Relaxed structures from a DFT study of gaseous AlH2(NiPr2); name: (diisopropylamido)dihydridoaluminium

They can include metastable forms and fragments. An ion may have rearranged or come apart. Learned potentials proposed many of the starting structures.

The neutral form of AlH2(NiPr2) (1 Al, 6 C, 16 H and 1 N atoms, singlet), relaxed in ωB97X-D3(BJ):
24
pbc="F F F"
Al 1.157 1.802 1.066
H 2.41 2.387 0.291
H 0.687 2.364 2.472
C 0.391 0.824 -2.068
C 0.514 -0.174 -0.911
C 1.891 -0.844 -0.897
N 0.216 0.465 0.38
C -0.94 -0.066 1.117
C -2.26 0.138 0.363
C -0.749 -1.528 1.534
H -0.612 1.276 -2.083
H 0.569 0.335 -3.04
H 1.131 1.634 -1.959
H -0.233 -0.965 -1.082
H 1.955 -1.578 -0.078
H 2.095 -1.363 -1.847
H 2.685 -0.093 -0.746
H -1.006 0.528 2.045
H -2.405 1.202 0.121
H -2.282 -0.432 -0.58
H -3.113 -0.198 0.973
H -1.596 -1.873 2.149
H 0.176 -1.644 2.121
H -0.683 -2.196 0.66

The cation of AlH2(NiPr2) (1 Al, 6 C, 16 H and 1 N atoms, charge +1, doublet), relaxed in ωB97X-D3(BJ):
24
pbc="F F F"
Al -1.436 1.106 1.01
H -1.255 1.042 2.561
H -2.443 1.803 0.039
C 1.158 2.125 0.084
C 1.238 0.603 -0.018
C 2.078 -0.022 1.115
N -0.112 0.085 0.078
C -0.478 -1.185 -0.517
C -1.661 -1.744 0.271
C -0.819 -0.944 -2.002
H 2.159 2.579 0.065
H 0.716 2.432 1.056
H 0.573 2.56 -0.742
H 1.664 0.292 -0.987
H 3.109 0.355 1.035
H 1.679 0.259 2.101
H 2.106 -1.118 1.04
H 0.392 -1.862 -0.459
H -2.53 -1.053 0.221
H -2.015 -2.69 -0.162
H -1.399 -1.93 1.324
H 0.035 -0.52 -2.549
H -1.68 -0.265 -2.102
H -1.078 -1.908 -2.463

The anion of AlH2(NiPr2) (1 Al, 6 C, 16 H and 1 N atoms, charge -1, doublet), relaxed in ωB97X-D3(BJ):
24
pbc="F F F"
Al 1.357 1.52 1.419
H 2.337 2.345 0.402
H 0.395 2.491 2.322
C 0.318 1.015 -1.945
C 0.516 -0.1 -0.904
C 1.916 -0.717 -1.038
N 0.259 0.374 0.446
C -0.879 -0.213 1.13
C -2.223 0.104 0.45
C -0.733 -1.725 1.379
H -0.707 1.414 -1.887
H 0.499 0.654 -2.975
H 1.013 1.844 -1.734
H -0.207 -0.901 -1.154
H 2.036 -1.55 -0.328
H 2.101 -1.092 -2.062
H 2.685 0.037 -0.8
H -0.914 0.266 2.126
H -2.34 1.195 0.345
H -2.281 -0.344 -0.558
H -3.075 -0.286 1.036
H -1.576 -2.121 1.975
H 0.204 -1.92 1.923
H -0.702 -2.29 0.431
